Relaxed surfaces of Ba6Li2Zn (Fmmm)

Miller indices refer to the conventional cell with roughly a = 5.8 Å, b = 14.7 Å, c = 17.4 Å. A slab's termination, or an adsorbate's site, needn't be the most stable one. Unless it was free, the lattice is the bulk crystal's, which may come from another functional.

A (010) slab (12 Ba, 4 Li and 2 Zn atoms), relaxed in LDA:
18
Lattice="5.7986 0 0 2.8993 8.7529 0 0 0 26.9403" pbc="T T F"
Ba 5.799 2.727 7.919
Ba 2.899 6.025 7.919
Ba 2.899 0 8.128
Zn 0 0 9.831
Li 2.899 3.102 9.896
Li 5.799 5.651 9.896
Ba 2.899 0 11.73
Ba 5.799 2.714 11.876
Ba 2.899 6.038 11.876
Ba 2.899 2.714 15.064
Ba 5.799 6.038 15.064
Ba 0 0 15.211
Li 5.799 3.102 17.044
Li 2.899 5.651 17.044
Zn 2.899 0 17.109
Ba 0 0 18.812
Ba 2.899 2.727 19.021
Ba 5.799 6.025 19.021

A (001) slab (12 Ba, 4 Li and 2 Zn atoms), relaxed in LDA:
18
Lattice="5.7986 0 0 2.8993 7.163 0 0 0 30.7221" pbc="T T F"
Li 0 0 8.003
Ba 2.899 2.021 8.329
Ba 5.799 5.143 8.329
Zn 2.899 0 10.94
Ba 5.799 1.819 11.024
Ba 2.899 5.344 11.024
Ba 2.899 1.994 13.716
Ba 5.799 5.169 13.716
Li 0 0 14.135
Li 2.899 0 16.587
Ba 5.799 1.994 17.006
Ba 2.899 5.169 17.006
Ba 2.899 1.819 19.698
Ba 5.799 5.344 19.698
Zn 0 0 19.782
Ba 5.799 2.021 22.393
Ba 2.899 5.143 22.393
Li 2.899 0 22.719

A (133) slab (24 Ba, 8 Li and 4 Zn atoms), relaxed in LDA:
36
Lattice="11.3103 0 0 4.5365 10.3142 0 0 0 25.8656" pbc="T T F"
Ba 3.449 2.331 7.887
Ba 12.507 5.612 8.037
Ba 7.664 5.054 8.17
Ba 9.784 8.774 8.15
Li 13.292 9.065 8.265
Li 6.945 1.559 8.364
Ba 5.534 8.579 8.505
Ba 10.525 1.83 8.718
Zn 4.432 5.397 8.757
Ba 5.455 3.512 11.103
Ba 3.261 7.174 11.112
Ba 7.913 0.136 11.24
Li 6.84 6.713 11.211
Li 8.914 3.558 11.253
Zn 15.839 10.298 11.36
Ba 7.873 10.167 11.515
Ba 12.531 3.245 11.74
Ba 10.378 6.669 11.751
Ba 10.089 1.645 14.125
Ba 5.469 8.535 14.115
Ba 7.974 5.037 14.35
Zn 11.318 4.906 14.506
Li 2.396 1.332 14.612
Ba 3.397 4.754 14.625
Li 9.007 8.491 14.654
Ba 5.856 1.378 14.763
Ba 12.585 8.03 14.754
Ba 12.095 3.06 17.147
Zn 11.415 9.807 17.108
Ba 10.312 6.625 17.361
Li 4.366 3.331 17.502
Li 13.865 6.139 17.6
Ba 6.063 6.43 17.715
Ba 8.183 10.15 17.696
Ba 14.65 9.593 17.828
Ba 7.861 2.559 17.979
